Relaxed structures from a DFT study of an O vacancy near the interface of amorphous HfO2 on amorphous SiO2

They can include metastable forms and reference structures, such as a clean host or a free molecule. Learned potentials proposed many of the starting structures, and made any amorphous part.

A periodic cell (Hf80O299Si70, charge -1, net moment 1 μB), relaxed in HSE06:
449
Lattice="11 11 0 -11 11 0 0 0 24.3671" pbc="T T T"
O 7.021 14.681 0.047
O -3.972 14.679 0.074
Hf -2.973 18.365 0.119
Hf -2.985 7.359 0.156
Hf -7.732 10.759 0.248
Hf 3.374 10.79 0.215
Si -3.022 13.362 0.188
Si 8 13.388 0.173
O 0.769 19.673 0.448
O 1.169 3.276 0.571
O 1.198 14.294 0.562
O 0.877 8.787 0.664
Hf -6.691 7.602 0.892
Hf 4.339 7.596 0.896
O -3.993 12.255 0.929
O 7.054 12.271 0.931
O -1.695 2.824 1.072
Hf -0.425 4.649 1.149
O -1.708 13.801 1.071
Hf -0.424 15.632 1.136
O -4.786 8.011 1.212
O 6.249 8.062 1.169
Hf -0.224 21.282 1.227
O -9.454 11.26 1.26
O 1.708 11.305 1.299
O -2.01 8.698 1.42
O -1.959 19.73 1.358
O -2.297 5.831 1.506
Hf -3.745 10.09 1.495
Hf 7.285 10.115 1.452
Hf -0.129 10.494 1.462
O -2.292 16.855 1.488
O 3.583 9.347 1.827
O -7.605 9.279 1.869
O 9.07 11.152 1.942
O -7.069 11.885 1.889
O 4.045 11.935 1.856
O -2.007 11.143 1.987
Hf 2.294 13.149 2.049
Hf -8.819 13.103 2.09
O 0.643 5.893 2.281
O 0.645 16.86 2.278
O 3.429 6.738 2.471
O -6.823 14.386 2.514
O 4.163 14.406 2.533
O 3.443 17.703 2.471
Hf -5.372 12.957 2.704
Hf 5.676 12.981 2.714
O -5.198 10.795 2.928
O 5.882 10.831 2.923
O 0.119 12.32 2.895
O 0.206 20.092 2.916
O 0.206 1.548 2.99
O 0.171 9.162 3.03
O -3.648 14.015 2.969
O 7.401 14.03 2.989
Hf -1.737 1.892 3.094
Hf -1.787 12.884 3.11
O -1.167 4.14 3.228
Hf 1.603 7.649 3.215
O -1.201 15.123 3.204
Hf -3.118 15.973 3.217
Hf 1.637 18.617 3.224
Hf -3.085 4.985 3.259
O -3.491 9.148 3.318
O 7.556 9.142 3.256
O 1.612 3.539 3.417
Hf -1.688 8.309 3.421
O 1.471 14.432 3.39
Hf -1.658 19.279 3.393
Hf -7.306 10.458 3.509
Hf 3.755 10.49 3.483
O -5.038 16.505 3.626
Hf 3.977 5.085 3.669
O -5.008 5.518 3.66
Hf 4.025 16.111 3.7
O -8.476 12.007 3.939
O 2.556 12.039 3.892
Hf 0.4 5.009 4.324
O 8.214 11.586 4.341
Hf 0.379 15.975 4.312
O -2.653 17.673 4.315
O -2.652 6.694 4.354
O -0.091 7.12 4.395
O 2.765 8.805 4.402
O -2.846 11.602 4.366
O -0.078 18.104 4.392
O -8.262 8.758 4.465
O 2.188 6.019 4.594
O -5.668 12.693 4.634
O 5.338 12.717 4.627
O 2.188 16.969 4.578
Hf 6.706 10.084 4.833
Hf -4.356 10.115 4.86
Hf 1.105 1.994 5.006
Hf 1.12 12.962 4.981
O -1.014 2.336 5.191
O -6.344 10.179 5.223
O 4.716 10.179 5.189
O -1.006 13.323 5.151
O 3.882 3.903 5.326
O -1.736 9.11 5.321
O 3.877 14.899 5.33
O -1.727 20.084 5.282
O 6.159 8.172 5.432
O -3.344 15.436 5.425
O -3.342 4.453 5.454
O -4.872 8.185 5.47
O 4.484 6.301 5.571
O 4.467 17.303 5.579
Hf -4.463 6.241 5.736
O -10.723 11.183 5.726
O 0.281 11.168 5.695
Hf -4.459 17.226 5.701
O 1.268 3.894 5.818
O 1.269 14.871 5.802
O -0.816 5.315 6.019
O -0.82 16.298 6.001
Hf -6.9 8.379 6.147
Hf 4.12 8.386 6.117
Hf -1.807 11.337 6.077
Hf 9.192 11.373 6.092
Hf -1.176 7.311 6.214
Hf -1.172 18.299 6.197
Hf -6.564 13.212 6.35
Hf 4.445 13.209 6.351
Hf -1.901 3.631 6.59
Hf 2.752 5.164 6.589
O -8.581 12.658 6.63
O 2.42 12.65 6.609
Hf -1.905 14.621 6.575
Hf 2.736 16.157 6.589
O -3.712 10.663 6.697
O 7.3 10.668 6.675
O -2.944 6.814 7.074
O 0.453 8.056 7.123
O -2.625 12.84 7.145
O -2.938 17.794 7.058
O 0.437 19.047 7.13
Hf 0.829 10.092 7.248
O 8.353 12.857 7.153
O 2.776 9.726 7.32
Hf 0.791 21.09 7.284
O 3.118 7.04 7.402
O -8.254 9.715 7.369
O -6.126 11.573 7.544
O 4.888 11.562 7.529
O 3.139 18.021 7.458
O -5.085 13.892 7.585
O 5.901 13.891 7.597
O -1.2 10.332 7.766
O 9.776 10.34 7.782
O 3.428 3.69 7.936
O 5.077 8.738 7.873
O -5.939 8.754 7.9
O 3.414 14.697 7.933
O 0.004 3.068 8.006
O 1.263 5.505 8.035
O -5.155 5.787 8.05
O 0.007 14.061 8.005
O 1.238 16.521 8.024
O -5.156 16.78 8.067
Hf -4.24 11.992 8.231
Hf 6.757 11.971 8.248
Hf 1.819 2.252 8.514
O -2.192 4.275 8.487
Hf 1.831 13.252 8.505
O -2.188 15.275 8.468
O -10.142 11.487 8.725
O 0.882 11.475 8.702
Hf 1.669 7.418 8.775
Hf 1.652 18.423 8.802
Hf -3.208 6.05 8.959
Hf -6.986 10.34 8.953
Hf 4.04 10.335 8.954
Hf -3.205 17.063 8.96
Hf -0.182 4.641 9.246
O -1.205 6.511 9.247
Hf -5.88 15.016 9.233
Hf 5.111 15.005 9.243
Hf -0.178 15.639 9.241
Hf -6.108 7.37 9.338
Hf 4.918 7.378 9.335
O -1.209 17.498 9.296
O -7.686 12.266 9.518
O 3.334 12.278 9.49
O 3.182 8.481 9.623
O 0.425 8.947 9.577
O 6.083 10.448 9.61
O -4.916 10.456 9.589
O -2.572 12.129 9.64
O 8.434 12.156 9.637
O 0.41 19.95 9.577
O -7.821 8.48 9.671
Hf -0.913 10.815 9.736
O -4.08 7.611 9.804
O 6.946 7.622 9.815
Hf 10.047 10.825 9.772
O 3.809 5.783 9.905
O 3.828 16.77 9.931
O -5.028 13.213 10.038
O 5.97 13.214 10.041
O -4.134 4.641 10.179
O -4.115 15.633 10.18
O 1.376 3.531 10.287
O 1.389 14.543 10.268
O 1.063 6.272 10.478
O 1.089 17.282 10.505
O -1.941 9.273 10.644
Hf -3.029 13.914 10.581
Hf 7.965 13.925 10.594
O 9.04 9.275 10.68
O -1.158 3.704 10.891
Hf -0.586 7.682 10.886
O -1.16 14.697 10.885
Hf -0.605 18.698 10.926
Hf -3.951 9.36 10.985
O -7.013 14.63 10.985
O 3.985 14.62 11.005
Hf 7.023 9.352 11.128
O -0.197 0.912 11.185
O 5.095 8.304 11.249
O 3.878 10.565 11.233
O -0.182 11.911 11.154
O -5.883 8.338 11.29
O -7.117 10.58 11.279
Hf 2.58 5.061 11.41
Hf 4.202 12.642 11.395
Hf -6.825 12.668 11.401
Hf 2.608 16.062 11.455
Hf 0.266 2.628 11.927
O -2.03 6.625 11.861
Hf 0.28 13.626 11.886
O -2.009 17.674 11.954
O 7.427 10.985 12.11
Si -6.815 9.305 12.221
Si 4.196 9.29 12.196
O -3.65 10.887 12.158
O 2.374 12.881 12.344
O -8.627 12.906 12.387
O -3.154 13.432 12.438
O 7.838 13.511 12.458
O 0.356 7.862 12.575
O 0.363 18.951 12.597
O -3.722 8.197 12.949
O -5.566 12.552 12.893
O 5.454 12.568 12.884
O 1.06 15.359 12.947
O 0.966 4.364 12.996
O 3.389 5.84 12.993
O 7.289 8.272 13.024
O 2.912 8.719 12.984
Si -4.003 12.181 13.042
O 3.507 16.887 13.019
O -8.044 8.7 13.072
Si 7.029 12.219 13.067
Si -2.603 7.026 13.29
O 5.296 9.757 13.292
O -5.76 9.736 13.41
Si -2.61 18.119 13.369
O 0.332 1.967 13.826
Si 1.834 12.429 13.838
O 0.327 12.971 13.78
Si -9.167 12.423 13.88
O -9.124 10.84 13.953
O 1.861 10.853 13.954
O -3.29 5.825 14.11
O 5.275 7.308 14.149
Si 0.055 7.596 14.126
Si -4.804 8.657 14.125
Si 0.079 18.622 14.141
O -1.328 15.193 14.218
O -3.278 16.901 14.191
Si 4.306 6.051 14.304
O -1.552 7.771 14.276
Si 6.157 8.736 14.336
Si 2.268 9.367 14.332
O -1.345 4.176 14.445
O -5.604 7.296 14.376
Si -8.707 9.377 14.404
Si 0.268 15.576 14.398
Si 4.352 17.036 14.379
O -1.513 18.794 14.362
Si 0.256 4.572 14.485
O -5.933 15.624 14.544
O -3.554 11.903 14.569
O 7.466 11.961 14.59
O 5.061 15.597 14.641
O 0.478 17.15 14.626
O 0.428 6.156 14.703
O 0.955 8.654 14.93
O 2.805 13.1 14.915
O -8.178 13.045 14.969
O 1.007 19.623 14.991
Si -2.564 15.781 15.111
Si -2.629 4.82 15.207
O -3.919 9.361 15.275
O 3.378 9.368 15.488
Si 8.053 10.713 15.5
O -7.633 9.449 15.607
O 3.485 6.304 15.707
Si -3.364 10.841 15.744
O -3.749 14.826 15.69
O -3.787 3.846 15.808
O 0.722 14.897 15.792
O 3.561 17.352 15.776
O 0.791 3.934 15.874
Si -5.361 14.947 15.897
O 9.587 11.168 16.01
Si 5.595 14.882 16.003
O -5.967 13.478 16.21
O -1.84 10.907 16.312
O 4.944 13.423 16.299
O -2.051 5.688 16.445
Si -7.496 13.024 16.428
Si 3.391 12.976 16.414
O -1.815 16.398 16.401
O 0.264 12.467 16.832
O 0.584 1.493 16.962
Si 3.482 9.958 16.978
O 7.356 10.914 16.977
O -4.281 11.241 17.005
O 3.081 11.51 16.984
Si -7.612 9.99 17.123
O -7.675 11.586 17.117
Si 0.88 13.967 17.097
Si 1.063 3.034 17.184
Si 4.162 6.18 17.171
O -5.898 15.849 17.152
Si 4.345 17.239 17.199
O 5.033 15.767 17.258
O 2.673 3.044 17.375
O -5.368 7.21 17.359
O 4.995 9.943 17.397
Si 10.206 11.724 17.376
O 2.477 13.922 17.366
Si -1.01 11.686 17.471
O 5.19 7.369 17.561
O -6.216 9.635 17.801
Si -2.115 16.713 17.943
Si -1.986 5.785 18.044
O 2.578 9.063 17.964
O -8.67 9.187 18.044
Si 6.384 10.291 18.049
O -3.492 17.477 18.053
O -1.648 1.84 18.219
Si -4.836 10.322 18.186
O -1.878 12.835 18.243
O 3.02 6.402 18.309
O 0.138 14.493 18.449
O 3.304 17.661 18.352
O -0.646 6.557 18.497
O -3.888 9.056 18.522
O 10.462 10.558 18.491
O -0.92 17.615 18.504
O 0.332 3.525 18.554
Si 6.391 7.427 18.638
Si -4.449 7.54 18.646
O -0.59 10.646 18.642
O -2.138 4.331 18.697
O -3.194 6.591 18.672
O 6.957 8.928 18.716
O -2.303 15.361 18.795
Si 2.687 7.843 19.019
Si -1.163 3.124 19.07
Si -1.325 14.124 19.065
Si 2.609 18.949 19.064
O 6.153 11.34 19.247
O -5.018 11.232 19.486
O 1.229 18.444 19.641
O 1.299 7.7 19.777
Si -0.232 7.269 19.884
Si -0.329 18.226 19.86
O -5.205 7.259 20.043
Si 9.996 10.241 20.006
O 5.957 6.924 20.123
O 3.776 8.293 20.144
Si -1.082 10.222 20.13
O -1.075 8.616 20.21
O -1.01 19.645 20.225
O -7.481 8.461 20.318
O 8.529 10.809 20.328
O -2.57 10.758 20.446
Si 7.093 11.498 20.529
O -1.293 2.897 20.685
Si -3.983 11.49 20.679
O -1.339 13.869 20.679
O -3.803 13.077 20.797
O 7.237 13.073 20.787
O -0.45 6.217 21.105
Si 4.78 7.461 21.102
Si -6.348 7.616 21.114
O -0.559 17.171 21.075
O 0.008 21.953 21.062
O -0.098 10.893 21.233
Si -2.626 2.853 21.613
Si -2.656 13.841 21.631
O 3.916 6.244 21.719
O 3.922 17.294 21.689
O 6.366 10.83 21.796
O -3.203 4.314 21.98
O -4.68 10.951 22.02
O -3.209 15.306 22.004
O 5.445 8.413 22.252
O -5.625 8.496 22.285
O 1.027 18.51 22.531
O 0.995 1.874 22.592
Si -10.548 11.334 22.557
O 1.01 12.881 22.604
O 5.192 15.236 22.64
Si -0.349 17.588 22.628
Si -0.35 6.624 22.672
O 0.995 7.577 22.695
Si 0.443 11.347 22.677
O -5.809 15.201 22.679
O 2.583 4.102 22.799
O 2.586 15.133 22.763
Si 3.869 5.118 22.893
Si 6.166 9.716 22.911
O -9.254 10.285 22.908
Si 3.873 16.156 22.853
Si -4.896 9.739 23.026
O 1.752 10.31 22.997
O -2.473 13.039 23.045
O 8.558 13.065 23.038
Si -4.318 4.624 23.123
O -1.622 7.459 23.133
Si -4.322 15.61 23.149
O -1.588 18.456 23.122
Si 1.947 2.803 23.532
Si 1.972 13.832 23.515
Si 1.598 19.672 23.46
O -4.225 6.147 23.558
Si 1.604 8.72 23.615
O -4.227 17.138 23.567
O -0.24 5.377 23.707
O 7.511 9.361 23.749
O 10.432 10.979 23.726
O -0.229 16.361 23.687
O -7.829 8.612 23.835
O -3.531 9.35 23.806
O 3.206 8.622 23.859
O -0.513 11.063 23.914
O 5.286 10.368 24.119
O -7.939 12.796 24.14
O 3.109 12.856 24.133
O 3.934 5.902 24.293
O -5.781 10.288 24.281
O 3.925 16.926 24.263

A periodic cell (Hf80O299Si70, charge -2), relaxed in HSE06:
449
Lattice="11 11 0 -11 11 0 0 0 24.3671" pbc="T T T"
O -3.961 14.676 0.079
O 7.012 14.671 0.065
Hf -2.982 18.387 0.104
Hf -2.991 7.355 0.155
Hf 3.396 10.81 0.207
Si -3.012 13.358 0.189
Si 8.007 13.39 0.185
Hf -7.727 10.756 0.256
O 0.796 19.656 0.453
O 1.167 3.272 0.568
O 1.194 14.323 0.565
O 0.93 8.797 0.724
Hf -6.689 7.593 0.896
Hf 4.347 7.595 0.886
O -3.986 12.252 0.928
O 7.069 12.267 0.944
O -1.689 2.829 1.082
Hf -0.426 4.651 1.144
O 6.251 8.098 1.147
O -1.701 13.796 1.074
Hf -0.436 15.645 1.136
O -4.787 8.014 1.209
Hf -0.215 21.266 1.205
O -9.458 11.26 1.261
O 1.724 11.343 1.308
O -1.951 19.736 1.344
O -2.019 8.685 1.42
O -2.298 5.827 1.504
Hf -3.742 10.091 1.496
Hf 7.313 10.13 1.454
Hf -0.106 10.531 1.502
O -2.303 16.878 1.492
O 3.648 9.381 1.793
O 4.076 11.951 1.845
O -7.596 9.28 1.867
O 9.098 11.156 1.937
O -7.07 11.884 1.896
O -2.008 11.139 1.996
Hf 2.341 13.187 2.036
Hf -8.816 13.108 2.097
O 0.645 5.897 2.267
O 0.637 16.868 2.275
O 3.428 6.754 2.462
O -6.823 14.386 2.512
O 4.172 14.417 2.533
O 3.441 17.703 2.474
Hf -5.374 12.96 2.711
Hf 5.693 12.985 2.724
O -5.199 10.796 2.93
O 5.904 10.839 2.923
O 0.096 12.289 2.931
O 0.207 20.089 2.909
O 0.219 1.564 3.004
O 0.156 9.179 3.046
O -3.654 14.023 2.971
O 7.415 14.033 2.999
Hf -1.726 1.893 3.104
Hf -1.801 12.888 3.122
O -1.162 4.145 3.229
Hf 1.586 7.656 3.191
O 7.567 9.136 3.246
O -1.208 15.129 3.199
Hf -3.127 15.986 3.225
Hf 1.634 18.616 3.226
Hf -3.081 4.99 3.269
O -3.502 9.146 3.318
O 1.629 3.556 3.411
Hf -1.696 8.318 3.42
O 1.459 14.432 3.374
Hf -1.652 19.272 3.39
Hf -7.305 10.458 3.514
Hf 3.767 10.501 3.469
O -5.045 16.507 3.625
Hf 3.967 5.089 3.669
O -5.005 5.522 3.664
Hf 4.029 16.12 3.709
O -8.476 12.006 3.945
O 2.57 12.059 3.875
Hf 0.404 5.013 4.318
O 8.225 11.577 4.339
Hf 0.373 15.974 4.311
O -2.646 17.672 4.322
O -2.651 6.701 4.36
O -0.097 7.123 4.379
O 2.764 8.821 4.356
O -2.859 11.607 4.371
O -0.075 18.104 4.394
O -8.26 8.758 4.462
O 2.184 6.03 4.586
O -5.675 12.693 4.637
O 5.338 12.723 4.628
O 2.184 16.967 4.576
Hf 6.714 10.067 4.832
Hf -4.359 10.112 4.866
Hf 1.101 1.986 5.015
Hf 1.116 12.955 4.966
O -1.014 2.329 5.188
O -6.347 10.181 5.23
O 4.723 10.175 5.171
O -1.014 13.329 5.154
O 3.875 3.899 5.32
O -1.749 9.117 5.32
O 3.875 14.9 5.327
O -1.731 20.079 5.278
O 6.154 8.159 5.419
O -3.346 15.44 5.433
O -3.343 4.459 5.455
O -4.88 8.184 5.476
O 4.476 6.293 5.57
O 4.46 17.305 5.579
O 0.275 11.169 5.697
Hf -4.468 17.217 5.731
O 1.263 3.893 5.81
Hf -4.469 6.24 5.752
O -10.725 11.182 5.758
O 1.266 14.866 5.789
O -0.817 5.317 6.006
O -0.821 16.297 6.001
Hf 4.105 8.387 6.099
Hf -1.812 11.34 6.081
Hf 9.188 11.368 6.103
Hf -1.186 7.31 6.202
Hf -6.909 8.38 6.155
Hf -1.177 18.297 6.204
Hf -6.572 13.211 6.355
Hf 4.439 13.208 6.355
Hf -1.898 3.626 6.588
Hf 2.745 5.156 6.589
O -8.587 12.656 6.638
O 2.414 12.652 6.601
Hf -1.904 14.624 6.592
Hf 2.729 16.154 6.589
O -3.718 10.665 6.7
O 7.295 10.661 6.672
O -2.946 6.825 7.078
O 0.438 8.053 7.116
O -2.63 12.842 7.149
O 8.344 12.857 7.148
O -2.939 17.803 7.068
O 0.437 19.042 7.127
Hf 0.826 10.09 7.247
O 2.771 9.732 7.279
Hf 0.772 21.084 7.326
O 3.092 7.04 7.377
O -8.264 9.719 7.38
O 4.882 11.559 7.513
O 3.131 18.019 7.459
O -6.132 11.572 7.552
O -5.088 13.89 7.578
O 5.893 13.887 7.604
O 5.067 8.736 7.843
O -1.208 10.334 7.765
O 9.755 10.335 7.8
O 3.427 3.684 7.93
O -5.946 8.75 7.906
O 3.411 14.695 7.929
O -0.007 3.066 7.993
O 1.254 5.489 8.037
O -5.155 5.79 8.038
O 0.001 14.066 8
O 1.238 16.511 8.019
O -5.141 16.777 8.042
Hf -4.245 11.993 8.238
Hf 6.744 11.959 8.256
Hf 1.804 2.242 8.52
O -2.191 4.295 8.462
Hf 1.828 13.248 8.503
O -2.192 15.276 8.485
O 0.875 11.473 8.7
Hf 1.651 7.409 8.764
O -10.169 11.497 8.751
Hf 1.642 18.412 8.806
Hf 4.04 10.332 8.948
Hf -3.214 6.047 8.958
Hf -6.991 10.336 8.961
Hf -3.198 17.088 8.983
Hf -0.204 4.632 9.246
Hf -5.876 15.015 9.226
Hf -0.177 15.638 9.248
O -1.217 6.507 9.264
Hf -6.114 7.366 9.347
Hf 4.914 7.373 9.302
Hf 5.104 14.995 9.25
O -1.187 17.511 9.26
O -7.698 12.256 9.524
O 3.332 12.276 9.478
O 3.159 8.479 9.578
O 0.413 8.944 9.57
O -4.92 10.452 9.595
O 6.05 10.458 9.612
O -2.572 12.132 9.642
O 8.422 12.163 9.634
O 0.406 19.949 9.565
O -7.827 8.47 9.676
Hf -0.92 10.809 9.736
O -4.089 7.603 9.816
O 6.937 7.639 9.808
Hf 9.998 10.822 9.803
O 3.803 5.775 9.884
O 3.839 16.755 9.931
O -5.024 13.213 10.03
O 5.956 13.209 10.047
O -4.135 4.631 10.173
O -4.121 15.64 10.178
O 1.355 3.513 10.285
O 1.391 14.528 10.263
O 1.05 6.268 10.474
O 1.093 17.263 10.5
O -1.948 9.268 10.644
Hf -3.027 13.924 10.575
Hf 7.93 13.902 10.641
O 9.02 9.265 10.712
O -1.18 3.682 10.88
Hf -0.584 7.682 10.897
O -1.15 14.68 10.886
Hf -0.622 18.704 10.923
Hf -3.955 9.355 10.991
O -7.02 14.616 10.956
O 3.982 14.604 11.012
O -0.217 0.895 11.212
O 5.045 8.265 11.179
Hf 6.97 9.356 11.241
O 3.844 10.545 11.215
O -0.179 11.891 11.16
O -5.891 8.338 11.305
O -7.122 10.577 11.289
Hf 2.555 5.034 11.377
Hf 4.208 12.615 11.401
Hf -6.836 12.665 11.407
Hf 2.612 16.048 11.462
Hf 0.245 2.62 11.938
O -2.014 6.63 11.89
Hf 0.289 13.606 11.887
O -1.978 17.571 11.889
O 7.458 11.047 12.074
Si -6.82 9.307 12.239
Si 4.194 9.257 12.156
O -3.648 10.888 12.155
O 2.376 12.856 12.346
O -8.625 12.919 12.404
O -3.151 13.434 12.434
O 7.787 13.551 12.502
O 0.367 7.889 12.578
O 0.363 18.926 12.586
O 5.441 12.527 12.89
O -5.562 12.553 12.889
O 1.094 15.33 12.943
O 0.918 4.366 12.973
O 3.293 5.723 13.014
O -3.709 8.206 12.961
O 7.328 8.168 12.956
O 2.926 8.723 12.987
Si -3.998 12.183 13.037
O 3.518 16.89 13.014
O -8.047 8.713 13.096
O 5.419 9.682 13.129
Si 7.033 12.212 13.126
Si -2.582 7.044 13.318
Si -2.6 18.008 13.308
O -5.756 9.742 13.419
O 0.34 2.007 13.847
Si 1.843 12.419 13.847
O 0.335 12.96 13.785
O 5.219 7.204 13.877
O -9.168 10.849 13.934
Si -9.17 12.435 13.9
O 1.863 10.845 13.982
O -3.27 5.852 14.148
Si 0.078 7.605 14.13
Si -4.797 8.663 14.131
O -3.308 16.792 14.106
Si 0.094 18.572 14.131
O -1.283 15.196 14.215
Si 4.291 5.979 14.253
O -1.529 7.802 14.291
Si 6.13 8.58 14.338
Si 2.301 9.363 14.345
O -1.498 18.587 14.34
O -5.6 7.305 14.374
Si -8.746 9.396 14.411
Si 0.314 15.563 14.402
Si 4.358 17.043 14.377
O -1.345 4.173 14.464
Si 0.254 4.566 14.485
O -5.944 15.561 14.531
O -3.544 11.9 14.563
O 7.464 11.967 14.633
O 5.072 15.608 14.645
O 0.595 17.126 14.622
O 0.428 6.154 14.689
O 1.001 8.632 14.949
O 2.812 13.101 14.919
O -8.169 13.018 14.999
O 0.977 19.617 14.981
Si -2.553 15.753 15.083
Si -2.614 4.828 15.233
O -3.915 9.365 15.285
Si 8.37 10.648 15.324
O 3.446 9.372 15.46
O -7.685 9.512 15.624
O 3.557 6.32 15.688
Si -3.355 10.846 15.746
O -3.724 14.784 15.672
O -3.78 3.873 15.838
O 0.742 14.88 15.803
O 3.572 17.369 15.775
O 0.812 3.963 15.887
Si -5.334 14.925 15.886
O 9.734 11.486 15.965
Si 5.604 14.893 16.009
O -5.945 13.467 16.227
O -1.831 10.906 16.316
O 4.959 13.435 16.296
Si 3.415 12.969 16.413
O -1.836 16.408 16.373
O -2.017 5.687 16.468
Si -7.482 13.048 16.457
O 0.28 12.453 16.838
Si 3.613 9.966 16.946
O 7.658 10.665 16.898
O -4.268 11.254 17.007
O 3.132 11.498 16.973
O 0.71 1.573 17.112
Si -7.625 10.03 17.145
Si 0.902 13.95 17.106
O -5.829 15.867 17.13
Si 1.124 3.128 17.236
Si 4.219 6.19 17.157
O -7.658 11.628 17.188
Si 4.358 17.253 17.195
O 5.14 10.021 17.289
O 5.029 15.776 17.262
Si -0.719 0.827 17.398
O 2.743 3.142 17.372
O -5.346 7.215 17.353
O 2.496 13.9 17.378
Si -0.999 11.683 17.476
O 5.22 7.387 17.589
O -6.212 9.642 17.775
O 2.723 9.071 17.948
Si 6.563 10.282 17.937
Si -2.096 16.722 17.922
Si -1.953 5.815 18.063
O -8.665 9.213 18.076
O -3.446 17.518 18.083
Si -4.839 10.333 18.18
O -1.868 12.833 18.243
O -1.554 1.903 18.317
O 3.058 6.399 18.287
O 3.326 17.686 18.35
O -0.617 6.609 18.49
O -3.891 9.072 18.528
O 10.512 10.589 18.451
O 0.156 14.48 18.456
O -0.863 17.582 18.476
O 0.393 3.654 18.599
Si -4.436 7.551 18.644
O -3.166 6.627 18.672
Si 6.418 7.444 18.672
O -0.579 10.65 18.654
O -2.092 4.386 18.766
O 6.937 8.948 18.806
O -2.289 15.363 18.767
Si 2.753 7.848 18.998
Si -1.086 3.201 19.137
O 6.355 11.426 19.074
Si -1.316 14.128 19.057
Si 2.626 18.962 19.073
O -5.019 11.24 19.484
O 1.342 7.748 19.733
O 1.262 18.424 19.656
Si -0.305 18.22 19.834
Si -0.181 7.3 19.877
O -5.194 7.256 20.039
Si 10.064 10.251 19.96
O 5.981 6.885 20.141
Si -1.07 10.235 20.144
O 3.814 8.276 20.156
O -1.038 8.631 20.237
O -0.973 19.651 20.162
O -7.461 8.47 20.328
O 8.627 10.839 20.344
O -2.565 10.76 20.445
Si 7.171 11.504 20.439
Si -3.979 11.493 20.674
O -1.337 13.88 20.673
O -1.238 2.964 20.752
O -3.797 13.079 20.797
O 7.288 13.068 20.794
O -10.902 10.924 21.032
O -0.388 6.237 21.093
Si 4.809 7.44 21.113
Si -6.33 7.616 21.116
O -0.566 17.186 21.064
O -0.1 10.915 21.254
Si -2.6 2.862 21.633
O 6.387 10.759 21.634
Si -2.65 13.844 21.629
O 3.927 6.231 21.728
O 3.938 17.296 21.693
O -3.208 4.312 22.004
O -4.673 10.953 22.015
O -3.205 15.307 22.007
O 5.471 8.387 22.267
O -5.603 8.494 22.284
Si -10.517 11.315 22.537
O 1.024 18.514 22.527
O 1.012 1.86 22.591
O 1.007 12.887 22.627
Si -0.362 17.604 22.617
Si -0.348 6.631 22.666
O 0.973 7.612 22.728
Si 0.442 11.352 22.702
O -5.801 15.188 22.688
O 5.183 15.225 22.652
O 2.589 4.092 22.801
Si 6.177 9.743 22.838
O 2.574 15.147 22.751
Si 3.876 5.106 22.899
O -9.222 10.276 22.92
Si 3.87 16.156 22.854
Si -4.888 9.744 23.026
O 1.754 10.32 23.024
O -2.463 13.04 23.043
Si -4.328 4.615 23.14
O -1.649 7.433 23.108
O 8.573 13.07 23.058
O -1.598 18.483 23.104
Si -4.316 15.605 23.155
Si 1.953 2.795 23.535
Si 1.966 13.854 23.523
Si 1.618 19.659 23.46
O -4.248 6.136 23.582
Si 1.614 8.733 23.649
O -4.225 17.132 23.578
O -0.233 5.383 23.702
O 7.494 9.407 23.741
O 10.45 10.948 23.694
O -0.254 16.38 23.683
O -7.81 8.594 23.831
O -3.525 9.354 23.808
O 3.217 8.617 23.855
O -0.509 11.055 23.94
O 5.253 10.467 23.963
O -7.931 12.796 24.151
O 3.112 12.9 24.155
O 3.94 5.888 24.3
O -5.777 10.298 24.274
O 3.914 16.917 24.269
